Relaxed structures from a DFT study of these cases:
- an O vacancy with added N near the interface of amorphous Al2O3 on amorphous InGaZnO4
- an O vacancy near the interface of amorphous Al2O3 on amorphous InGaZnO4

They can include metastable forms and reference structures, such as a clean host or a free molecule. Learned potentials proposed many of the starting structures, and made any amorphous part.

A periodic cell (Al52Ga20In20NO157Zn20, charge +4, net moment 1 μB), relaxed in HSE06:
270
Lattice="11 0 0 0 11 0 0 0 25.6374" pbc="T T T"
O 7.554 9.47 0.211
O 0.257 9.908 0.197
Ga 8.287 3.688 0.28
In 2.573 3.94 0.471
Zn 6.891 0.247 0.563
Zn 3.542 0.549 0.638
O 5.649 7.205 0.598
Ga 5.686 5.318 1.008
O 8.991 5.27 0.986
In 9.397 9.057 0.966
In 10.939 6.123 1.084
In 3.561 7.487 1.06
O 1.393 7.703 1.115
O 5.876 3.219 1.156
O 3.84 5.362 1.337
Zn 10.936 2.921 1.605
O 0.386 0.982 1.699
O 3.103 2.196 1.657
O 9.028 2.647 1.664
O 3.261 9.91 1.677
Zn 1.398 9.623 1.798
O 0.884 4.512 2.163
O 5.807 0.274 2.277
O 9.591 7.513 2.449
Ga 5.706 2.095 2.527
O 8.803 10.505 2.469
O 6.362 5.649 2.789
Zn 8.386 5.765 2.78
Ga 10.338 0.334 3.013
O 4.229 7.743 3.09
Ga 2.822 2.07 3.439
O 0.329 9.735 3.457
In 4.109 9.921 3.54
Zn 8.742 2.851 3.554
Zn 4.889 4.756 3.808
O 0.967 6.744 3.777
O 7.031 1.971 3.874
O 4.575 2.734 3.865
Ga 10.619 7.981 3.901
In 7.312 10.82 3.894
Ga 1.276 4.901 3.957
O 9.197 4.59 4.198
Zn 2.79 7.152 4.239
O 1.552 3.036 4.273
In 5.942 7.39 4.275
O 2.847 0.497 4.441
O 10.008 1.419 4.461
O 5.857 9.51 4.515
O 3.146 5.221 4.552
O 7.815 7.09 5.012
O 2.821 8.909 5.091
Zn 1.36 10.164 5.071
Ga 5.884 2.636 5.431
O 6.15 4.458 5.378
Zn 0.184 2.884 5.625
O 10.461 8.216 5.693
O 8.218 10.204 5.736
O 0.824 4.92 5.918
In 8.172 5.189 5.855
O 4.99 6.96 6.138
In 9.557 0.584 6.428
O 7.096 1.61 6.38
In 2.784 4.137 6.385
Zn 3.009 1.034 6.452
O 4.327 2.47 6.534
Zn 0.223 6.615 6.646
In 8.55 8.273 6.624
O 0.488 10.723 6.696
In 3.753 8.401 6.855
O 9.848 2.603 7.031
O 1.631 2.436 7.064
O 4.306 10.566 7.154
Zn 5.566 5.528 7.374
O 9.346 6.373 7.351
In 6.525 10.907 7.452
O 1.625 7.798 7.575
O 7.356 4.586 7.704
O 7.042 8.936 7.947
Ga 0.674 9.367 7.921
O 3.975 4.556 8.028
In 7.955 2.643 8.145
O 8.464 0.519 8.362
Ga 4.409 2.759 8.503
O 6.07 1.913 8.749
In 0.23 2.858 8.659
O 10.064 9.093 8.817
O 4.049 8.483 8.902
Zn 8.534 5.516 8.981
Ga 3.811 10.463 8.982
O 3.335 1.323 9.229
O 1.923 9.967 9.214
O 5.904 6.231 9.347
O 9.3 3.634 9.554
Zn 2.285 7.781 9.583
In 6.056 8.268 9.622
O 1.6 3.744 9.928
O 5.452 10.388 9.945
O 10.803 1.291 10.026
In 9.322 10.845 10.115
Zn 1.584 0.575 10.169
Ga 9.988 7.867 10.263
O 4.562 3.456 10.377
Ga 4.764 5.292 10.429
O 8.48 6.827 10.396
O 0.6 7.036 10.39
Zn 6.008 1.336 10.511
O 3.264 6.441 10.721
Ga 2.907 2.928 11.069
O 7.968 1.085 11.321
In 1.307 5.336 11.3
In 9.416 2.851 11.527
O 9.762 9.303 11.477
O 2.247 1.366 11.785
O 3.138 9.165 11.821
Zn 4.654 10.327 11.88
Zn 7.621 6.045 12.04
Ga 4.175 7.476 12.041
O 5.756 8.54 12.045
O 5.406 5.853 12.164
O 5.37 1.029 12.296
O 10.809 4.242 12.272
O 2.735 4.215 12.378
O 7.985 4.176 12.469
Ga 7.054 0.888 12.96
O 10.206 1.367 12.957
Ga 1.066 1.246 13.172
O 8.27 7.613 13.285
Ga 9.786 8.773 13.252
Ga 2.184 9.011 13.39
Zn 3.924 5.159 13.453
O 0.53 8.045 13.548
O 3.237 7.211 13.588
Ga 6.683 8.426 13.705
Al 0.159 4.008 13.965
O 1.484 10.674 13.98
O 6.76 10.304 14.07
O 7.651 2.055 14.243
Al 8.026 3.848 14.178
O 1.081 2.591 14.396
O 1.15 5.375 14.391
O 9.606 9.887 14.679
O 4.446 1.445 14.794
O 9.638 3.811 14.894
In 9.532 1 14.96
Al 0.7 6.969 14.955
O 7.385 5.293 15.057
O 3.17 9.2 15.053
O 5.767 7.61 15.175
O 4.164 5.653 15.322
Al 3.724 7.51 15.383
N 5.331 1.42 15.497
Al 2.03 10.386 15.723
O 10.178 7.177 15.771
Al 6.584 10.781 15.762
O 2.988 3.467 15.891
Al 2.193 5.065 15.944
Al 5.838 5.734 15.872
O 2.067 6.895 16.095
Al 1.421 2.493 16.19
Al 8.552 6.467 16.162
Al 9.855 8.964 16.25
O 2.292 0.978 16.333
O 8.16 8.293 16.296
O 8.094 0.222 16.421
O 0.563 9.584 16.389
O 10.609 1.86 16.528
O 0.67 4.223 16.615
O 5.593 9.754 16.723
Al 9.891 3.561 16.777
O 5.655 4.281 16.987
Al 6.53 8.21 16.954
O 8.056 2.767 17.23
O 8.937 5.075 17.212
Al 4.024 3.674 17.276
O 6.835 6.432 17.279
O 4.163 7.649 17.29
O 2.807 10.114 17.645
Al 7.302 4.273 17.665
O 2.823 5.051 17.822
Al 7.939 1.164 17.914
Al 4.291 9.31 17.872
O 4.247 2.149 18.067
Al 1.064 9.539 18.106
Al 2.655 1.01 18.196
O 1.577 2.497 18.151
Al 2.804 6.837 18.222
O 10.195 9.062 18.445
Al 1.129 4.255 18.534
O 6.445 0.525 18.612
O 10.28 3.436 18.61
O 1.443 7.91 18.581
O 6.752 8.487 18.71
O 0.918 0.152 18.847
Al 10.922 1.753 18.771
O 0.169 5.719 18.827
O 9.366 0.801 18.851
Al 9.492 5.027 19.235
Al 7.263 6.784 19.177
Al 10.755 7.392 19.245
O 7.495 4.76 19.341
O 8.999 6.824 19.277
Al 5.129 1.508 19.518
O 4.588 9.326 19.635
Al 9.513 10.233 19.649
Al 6.394 9.949 19.839
O 3.41 0.784 19.863
O 3.504 6.711 19.87
O 1.891 4.231 20.27
O 5.984 6.382 20.334
O 6.024 2.808 20.443
O 0.496 1.855 20.506
O 8.024 10.132 20.492
Al 4.867 7.733 20.732
Al 0.99 0.138 20.756
Al 6.168 4.621 20.805
O 2.074 9.708 20.819
O 5.631 0.354 20.895
O 9.792 4.725 20.952
Al 2.96 5.465 20.992
O 0.111 7.448 20.973
Al 3.762 10.384 20.97
O 10.473 10.287 21.072
Al 1.336 3.019 21.448
O 6.223 8.778 21.442
O 4.382 4.563 21.601
Al 1.664 8.141 21.746
Al 6.627 1.675 21.816
Al 0.083 5.77 21.817
O 3.638 8.26 21.971
O 1.86 6.278 22.102
Al 7.612 9.616 22.14
O 8.282 2.349 22.219
O 7.205 4.859 22.297
Al 8.885 4.197 22.39
O 2.705 2.436 22.469
O 1.018 0.387 22.55
O 0.488 3.993 22.614
O 3.873 10.925 22.736
Al 4.141 3.369 22.896
Al 10.617 10.195 22.875
O 7.031 0.114 23.011
O 9.068 9.059 22.994
O 5.612 2.401 23.108
O 9.814 5.916 23.099
Al 2.477 0.845 23.291
O 0.77 8.8 23.253
O 5.044 6.466 23.553
Al 4.157 7.93 23.611
Al 6.583 5.764 23.691
Al 9.288 7.437 23.747
Al 5.365 10.853 23.694
Al 8.713 1.708 23.827
O 10.002 0.523 24.161
O 9.33 3.52 24.173
O 7.591 7.155 24.193
O 5.376 9.148 24.204
Al 0.109 3.942 24.3
O 4.054 3.482 24.666
O 2.855 8.073 24.768
O 2.143 0.553 24.952
Al 5.715 2.671 24.989
Al 1.06 8.383 24.985
O 7.513 1.963 25.145
O 6.666 4.6 25.07
O 5.19 0.827 25.188
O 1.03 5.138 25.185
O 10.283 7.647 25.206
Al 6.544 8.223 25.158
O 0.573 2.591 25.338
Al 0.433 0.756 25.462

A periodic cell (Al52Ga20In20NO157Zn20, charge +4, net moment 1 μB), relaxed in HSE06:
270
Lattice="11 0 0 0 11 0 0 0 25.6374" pbc="T T T"
O 7.554 9.471 0.213
O 0.257 9.909 0.199
Ga 8.288 3.689 0.281
In 2.574 3.941 0.474
Zn 6.891 0.248 0.565
Zn 3.541 0.549 0.638
O 5.648 7.205 0.598
Ga 5.686 5.319 1.01
O 8.991 5.271 0.987
In 9.398 9.058 0.968
In 10.94 6.124 1.085
In 3.56 7.488 1.062
O 1.393 7.704 1.116
O 5.876 3.22 1.158
O 3.841 5.363 1.339
Zn 10.937 2.922 1.607
O 0.388 0.983 1.701
O 3.104 2.197 1.657
O 9.03 2.648 1.665
O 3.261 9.91 1.677
Zn 1.399 9.624 1.799
O 0.885 4.513 2.164
O 5.808 0.275 2.279
O 9.593 7.513 2.45
Ga 5.707 2.096 2.528
O 8.805 10.506 2.47
O 6.363 5.65 2.791
Zn 8.388 5.765 2.782
Ga 10.34 0.334 3.015
O 4.23 7.744 3.09
Ga 2.824 2.071 3.44
O 0.331 9.736 3.458
In 4.11 9.922 3.54
Zn 8.744 2.852 3.555
Zn 4.891 4.756 3.81
O 0.969 6.745 3.779
O 7.032 1.972 3.875
O 4.576 2.735 3.867
Ga 10.621 7.981 3.901
In 7.313 10.82 3.894
Ga 1.278 4.902 3.958
O 9.199 4.59 4.199
Zn 2.792 7.153 4.241
O 1.554 3.037 4.274
In 5.944 7.39 4.274
O 2.849 0.498 4.442
O 10.011 1.421 4.462
O 5.859 9.51 4.517
O 3.148 5.222 4.554
O 7.818 7.09 5.011
O 2.823 8.91 5.092
Zn 1.361 10.164 5.073
Ga 5.888 2.637 5.432
O 6.152 4.46 5.381
Zn 0.187 2.885 5.627
O 10.463 8.218 5.693
O 8.22 10.205 5.736
O 0.826 4.921 5.92
In 8.176 5.189 5.856
O 4.993 6.961 6.138
In 9.559 0.586 6.428
Zn 3.012 1.034 6.45
O 7.102 1.612 6.38
In 2.786 4.138 6.386
O 4.331 2.471 6.535
Zn 0.226 6.617 6.647
In 8.552 8.273 6.62
O 0.489 10.725 6.697
In 3.757 8.403 6.855
O 9.853 2.604 7.032
O 1.635 2.436 7.064
O 4.309 10.569 7.155
Zn 5.57 5.527 7.372
O 9.348 6.376 7.351
In 6.529 10.909 7.451
O 1.627 7.8 7.577
O 7.36 4.587 7.705
O 7.045 8.937 7.944
Ga 0.677 9.37 7.924
O 3.978 4.557 8.028
In 7.96 2.644 8.147
O 8.468 0.52 8.363
Ga 4.413 2.76 8.503
O 6.074 1.915 8.747
In 0.234 2.859 8.66
O 10.07 9.097 8.823
O 4.053 8.484 8.903
Zn 8.538 5.52 8.983
Ga 3.814 10.464 8.982
O 3.342 1.324 9.235
O 1.927 9.97 9.216
O 5.908 6.231 9.345
O 9.305 3.637 9.555
Zn 2.288 7.782 9.582
In 6.062 8.267 9.618
O 1.606 3.744 9.928
O 5.459 10.387 9.941
O 10.808 1.292 10.028
In 9.328 10.847 10.116
Zn 1.589 0.575 10.175
Ga 9.993 7.871 10.268
O 4.567 3.458 10.377
Ga 4.768 5.293 10.427
O 8.48 6.835 10.395
O 0.602 7.037 10.393
Zn 6.013 1.335 10.508
O 3.268 6.442 10.72
Ga 2.913 2.927 11.068
O 7.973 1.089 11.318
In 1.313 5.336 11.299
In 9.422 2.853 11.528
O 9.766 9.308 11.483
O 2.251 1.368 11.789
O 3.143 9.167 11.82
Zn 4.665 10.324 11.873
Zn 7.622 6.054 12.039
Ga 4.178 7.478 12.039
O 5.761 8.54 12.044
O 5.41 5.857 12.162
O 5.374 1.029 12.291
O 10.817 4.241 12.273
O 2.743 4.216 12.376
O 7.994 4.188 12.466
Ga 7.059 0.903 12.958
O 10.212 1.367 12.96
Ga 1.07 1.248 13.177
O 8.271 7.623 13.29
Ga 9.789 8.781 13.258
Ga 2.192 9.016 13.391
Zn 3.928 5.167 13.451
O 0.535 8.052 13.546
O 3.242 7.213 13.588
Ga 6.681 8.43 13.708
Al 0.165 4.009 13.966
O 1.498 10.678 13.985
O 6.738 10.314 14.068
O 7.673 2.066 14.229
Al 8.034 3.856 14.173
O 1.089 2.595 14.399
O 1.16 5.374 14.388
O 4.724 2.016 14.717
O 9.606 9.89 14.692
O 9.644 3.825 14.896
Al 0.709 6.969 14.945
In 9.516 1.002 14.96
O 7.39 5.297 15.06
O 3.182 9.199 15.054
O 5.774 7.612 15.18
N 4.93 1.053 15.262
O 4.167 5.654 15.322
Al 3.728 7.509 15.388
Al 2.046 10.389 15.727
O 10.188 7.17 15.762
Al 6.523 10.801 15.753
O 2.99 3.469 15.906
Al 2.195 5.068 15.947
Al 5.841 5.738 15.874
O 2.069 6.896 16.092
Al 1.42 2.493 16.194
Al 8.562 6.464 16.158
O 2.299 0.983 16.335
O 8.179 8.285 16.309
Al 9.874 8.953 16.253
O 8.036 0.255 16.396
O 0.577 9.579 16.388
O 10.605 1.861 16.525
O 0.672 4.224 16.617
O 5.6 9.739 16.739
Al 9.892 3.564 16.778
O 5.655 4.279 16.985
Al 6.551 8.214 16.964
O 8.056 2.777 17.234
O 8.942 5.08 17.217
Al 4.022 3.684 17.295
O 6.835 6.431 17.286
O 4.158 7.643 17.296
O 2.812 10.116 17.646
Al 7.303 4.285 17.666
O 2.822 5.054 17.83
Al 7.926 1.169 17.907
Al 4.293 9.302 17.877
O 4.253 2.153 18.069
Al 1.07 9.539 18.106
Al 2.661 1.013 18.195
O 1.577 2.497 18.153
Al 2.805 6.837 18.232
O 10.198 9.06 18.441
Al 1.127 4.253 18.538
O 6.439 0.527 18.616
O 10.281 3.436 18.61
O 1.445 7.91 18.585
O 6.763 8.486 18.72
O 0.918 0.151 18.845
O 9.362 0.793 18.83
Al 10.919 1.75 18.766
O 0.171 5.719 18.83
Al 9.493 5.027 19.239
Al 7.267 6.783 19.186
Al 10.757 7.392 19.249
O 7.496 4.763 19.345
O 9.002 6.825 19.287
Al 5.128 1.509 19.522
O 4.59 9.324 19.639
Al 9.511 10.232 19.644
Al 6.394 9.95 19.843
O 3.41 0.784 19.863
O 3.505 6.71 19.879
O 1.891 4.229 20.273
O 5.984 6.381 20.34
O 6.025 2.808 20.447
O 0.491 1.855 20.504
O 8.024 10.14 20.495
Al 4.869 7.733 20.739
Al 0.99 0.138 20.753
Al 6.169 4.621 20.81
O 2.074 9.708 20.818
O 5.63 0.355 20.899
O 9.794 4.723 20.955
Al 2.96 5.463 20.999
O 0.114 7.447 20.977
Al 3.762 10.383 20.972
O 10.473 10.287 21.068
Al 1.333 3.016 21.449
O 6.226 8.779 21.446
O 4.382 4.561 21.605
Al 1.665 8.142 21.749
Al 6.628 1.674 21.82
Al 0.084 5.769 21.821
O 3.638 8.265 21.974
O 1.861 6.278 22.108
Al 7.614 9.618 22.142
O 8.282 2.349 22.222
O 7.206 4.859 22.3
Al 8.886 4.197 22.393
O 1.017 0.388 22.547
O 2.704 2.435 22.47
O 0.488 3.992 22.617
O 3.871 10.925 22.738
Al 4.14 3.367 22.898
Al 10.618 10.196 22.873
O 7.031 0.115 23.014
O 9.07 9.059 22.993
O 5.612 2.4 23.111
O 9.814 5.917 23.101
Al 2.475 0.844 23.291
O 0.771 8.803 23.254
O 5.045 6.469 23.551
Al 4.158 7.932 23.614
Al 6.583 5.765 23.694
Al 9.288 7.439 23.748
Al 5.365 10.855 23.695
Al 8.714 1.709 23.83
O 10.003 0.523 24.161
O 9.33 3.521 24.175
O 7.591 7.157 24.195
O 5.376 9.15 24.207
Al 0.11 3.941 24.303
O 4.054 3.482 24.668
O 2.855 8.073 24.77
O 2.142 0.552 24.952
Al 5.715 2.671 24.992
Al 1.06 8.385 24.987
O 7.514 1.964 25.146
O 6.666 4.602 25.072
O 5.19 0.827 25.191
O 1.031 5.138 25.187
O 10.283 7.648 25.206
Al 6.545 8.225 25.16
O 0.574 2.591 25.34
Al 0.433 0.756 25.464

A periodic cell (Al52Ga20In20NO157Zn20, charge +3, net moment 2 μB), relaxed in HSE06:
270
Lattice="11 0 0 0 11 0 0 0 25.6374" pbc="T T T"
O 0.315 9.911 0.246
O 7.626 9.483 0.258
Ga 8.322 3.813 0.388
In 2.62 3.979 0.533
O 5.698 7.167 0.586
Zn 3.582 0.575 0.736
Zn 7.028 0.269 0.764
Ga 5.713 5.321 1.119
O 8.995 5.385 1.119
In 3.612 7.537 1.09
O 1.444 7.725 1.129
In 9.46 9.101 1.09
O 5.896 3.271 1.215
In 10.989 6.159 1.198
O 3.866 5.416 1.342
O 3.372 9.825 1.614
O 3.108 2.239 1.667
O 9.114 2.716 1.658
Zn 0.021 2.903 1.663
O 0.416 0.973 1.769
Zn 1.496 9.649 1.851
O 0.95 4.494 2.188
O 5.841 0.311 2.368
O 8.804 10.613 2.502
Ga 5.819 2.13 2.591
O 9.685 7.569 2.55
O 6.414 5.613 2.889
Zn 8.471 5.845 2.976
Ga 10.377 0.321 3.122
O 4.357 7.73 3.082
Ga 2.883 2.046 3.46
O 0.408 9.74 3.488
In 4.309 9.906 3.496
Zn 8.859 2.874 3.561
O 1.072 6.728 3.701
O 7.161 2.087 3.861
O 4.626 2.715 3.894
Zn 5.011 4.724 3.993
Ga 1.36 4.888 3.972
Ga 10.768 7.995 3.989
O 2.952 0.385 4.186
Zn 2.904 7.133 4.218
In 7.423 10.936 4.206
O 1.65 3.021 4.344
O 9.33 4.568 4.279
In 6.071 7.375 4.319
O 10.097 1.456 4.534
O 6.052 9.43 4.468
O 3.218 5.208 4.575
O 7.949 6.956 5.04
Zn 1.616 10.197 5
O 2.969 8.838 5.098
Ga 5.767 2.433 5.485
O 6.183 4.25 5.549
Zn 0.116 2.932 5.616
O 8.762 10.094 5.609
O 10.693 8.148 5.786
O 0.847 4.893 5.876
O 6.653 0.934 6.002
In 8.257 5.043 5.952
O 5.09 6.845 6.125
In 2.787 4.062 6.351
O 4.152 2.356 6.531
In 9.789 0.53 6.627
Zn 0.293 6.515 6.708
In 8.717 8.255 6.664
O 0.837 10.739 6.699
In 3.857 8.278 6.889
Zn 2.747 0.935 6.976
O 1.511 2.533 7.124
O 9.737 2.61 7.057
O 4.184 10.408 7.225
Zn 5.633 5.371 7.341
O 9.413 6.288 7.357
O 1.772 7.626 7.58
In 6.403 10.844 7.705
O 7.442 4.447 7.79
Ga 0.786 9.218 7.778
O 7.054 8.845 7.858
O 3.967 4.503 8.04
O 8.441 0.434 8.319
Ga 4.401 2.69 8.441
In 8.073 2.581 8.484
O 10.133 8.884 8.526
O 6.07 1.891 8.592
In 0.237 3.023 8.697
Zn 8.559 5.554 8.979
O 4.169 8.32 8.986
O 3.28 1.211 9.057
Ga 3.816 10.232 9.056
O 1.939 9.763 9.213
O 5.921 6.07 9.273
O 10.911 1.096 9.407
O 9.485 3.858 9.609
Zn 2.221 7.628 9.564
In 6.234 8.092 9.583
O 5.537 10.466 9.847
Zn 1.587 0.497 9.974
O 1.571 3.746 10.093
Ga 10.001 7.923 10.122
In 9.322 0.196 10.286
O 4.581 3.351 10.316
Ga 4.652 5.227 10.254
O 8.355 7.008 10.287
Zn 6.024 1.541 10.545
O 0.526 6.985 10.513
O 7.972 1.756 10.655
O 3.154 6.316 10.712
Ga 2.924 2.848 11.059
O 9.712 9.425 11.28
O 2.193 1.262 11.637
In 9.206 3.173 11.612
In 1.298 5.253 11.596
O 3.172 9.204 11.644
O 5.712 8.446 11.752
Zn 4.782 10.308 11.759
O 5.348 5.894 12.026
Zn 7.577 6.166 11.964
Ga 4.088 7.403 11.955
O 5.086 1.154 12.176
O 10.174 1.264 12.373
O 2.898 4.059 12.406
O 7.708 4.345 12.48
O 10.584 4.409 12.462
Ga 0.981 1.248 12.967
O 8.191 7.811 13.134
Ga 9.665 8.966 13.073
Ga 2.049 9.063 13.068
Zn 4.455 4.679 13.252
O 0.364 8.191 13.378
Ga 6.555 8.481 13.425
O 3.037 7.46 13.495
Ga 5.936 1.346 13.738
O 7.595 1.965 13.945
O 6.049 10.23 13.892
O 1.487 10.645 13.873
O 1.315 5.299 14.068
Al 7.444 3.872 14.165
O 0.611 2.471 14.265
O 5.561 3.414 14.331
Al 10.774 4.33 14.257
O 9.485 10.205 14.423
In 9.514 1.364 14.482
Al 0.606 6.853 14.5
O 10.063 6.128 14.831
O 9.175 3.601 14.853
O 5.495 7.877 14.899
O 7.213 5.573 14.987
O 3.338 9.356 15.167
O 4.218 5.646 15.256
Al 3.491 7.429 15.278
Al 5.066 9.733 15.261
N 4.916 0.93 15.46
Al 1.913 10.365 15.65
O 2.813 3.488 15.703
Al 4.526 3.755 15.804
Al 8.652 6.293 15.842
O 1.804 6.963 15.79
Al 1.985 5.08 15.863
Al 1.216 2.475 16.024
Al 5.826 6.159 16.004
O 0.356 4.148 16.143
Al 9.636 9.608 16.097
O 2.133 0.973 16.216
O 8.702 8.078 16.203
O 4.92 1.781 16.331
O 10.384 1.731 16.425
O 0.403 9.667 16.393
Al 9.652 3.406 16.711
O 5.622 9.589 16.901
O 8.241 10.429 16.859
O 5.688 4.47 16.951
O 8.725 4.987 17.11
O 7.901 2.532 17.176
O 3.897 7.529 17.18
Al 7.28 8.826 17.168
O 6.753 6.955 17.305
O 2.731 10.064 17.63
Al 7.238 4.083 17.666
O 2.36 5.171 17.664
Al 7.969 0.898 17.848
Al 4.199 9.131 17.874
Al 2.437 0.958 18.003
O 1.386 2.529 17.983
Al 0.945 9.505 18.134
Al 2.702 6.764 18.275
O 10.155 3.401 18.53
Al 1.116 4.253 18.591
O 1.383 7.872 18.591
O 6.511 0.485 18.741
Al 10.853 1.755 18.791
O 10.238 9.076 18.762
O 0.956 0.173 18.875
O 9.36 0.768 18.929
O 3.77 1.508 18.902
O 0.061 5.651 18.863
O 7.253 8.744 18.93
Al 7.278 6.926 19.074
O 7.479 4.555 19.334
Al 9.412 4.941 19.286
O 8.962 6.715 19.346
Al 10.691 7.357 19.293
Al 5.29 1.426 19.622
O 4.648 9.077 19.585
Al 9.389 10.23 19.82
O 3.52 6.619 19.873
Al 6.376 9.964 19.939
O 6.07 6.358 20.248
O 1.881 4.204 20.297
O 0.528 1.87 20.505
O 6.15 2.656 20.604
Al 4.916 7.612 20.717
Al 0.946 0.141 20.812
O 5.214 0.152 20.849
Al 6.254 4.577 20.785
O 7.927 10.432 20.759
O 2.144 9.795 20.87
O 9.828 4.645 20.999
Al 2.99 5.399 21.007
O 0.114 7.412 21.017
O 10.451 10.304 21.183
Al 3.874 10.018 21.293
Al 1.36 2.997 21.503
O 6.218 8.753 21.486
O 4.438 4.503 21.564
Al 0.112 5.737 21.837
Al 1.614 8.13 21.789
Al 6.781 1.726 22.045
O 3.694 8.283 21.973
O 1.909 6.278 22.105
O 7.241 4.856 22.312
Al 7.55 9.632 22.277
O 8.405 2.37 22.406
O 2.776 2.396 22.459
Al 8.932 4.244 22.481
O 1.017 0.435 22.601
O 0.556 3.998 22.682
Al 4.194 3.369 22.932
O 3.853 10.833 22.939
O 6.877 0.132 23.03
Al 10.606 10.236 22.977
O 9.832 5.941 23.101
O 9.047 9.094 23.082
O 5.68 2.463 23.211
O 0.775 8.82 23.286
Al 2.486 0.847 23.365
O 5.067 6.435 23.421
Al 4.212 7.896 23.648
Al 6.602 5.758 23.717
Al 9.315 7.453 23.806
Al 5.341 10.839 23.889
Al 8.869 1.84 24.039
O 7.611 7.151 24.208
O 10.049 0.546 24.273
O 9.399 3.625 24.294
O 5.439 9.102 24.26
Al 0.187 3.972 24.381
O 4.072 3.504 24.693
O 2.879 8.039 24.746
O 2.18 0.566 25.025
Al 1.087 8.38 25.036
Al 5.76 2.7 25.076
O 6.709 4.62 25.111
O 7.568 1.987 25.239
O 1.065 5.186 25.25
Al 6.631 8.223 25.239
O 5.242 0.862 25.313
O 10.307 7.665 25.257
O 0.619 2.592 25.371
Al 0.489 0.757 25.563
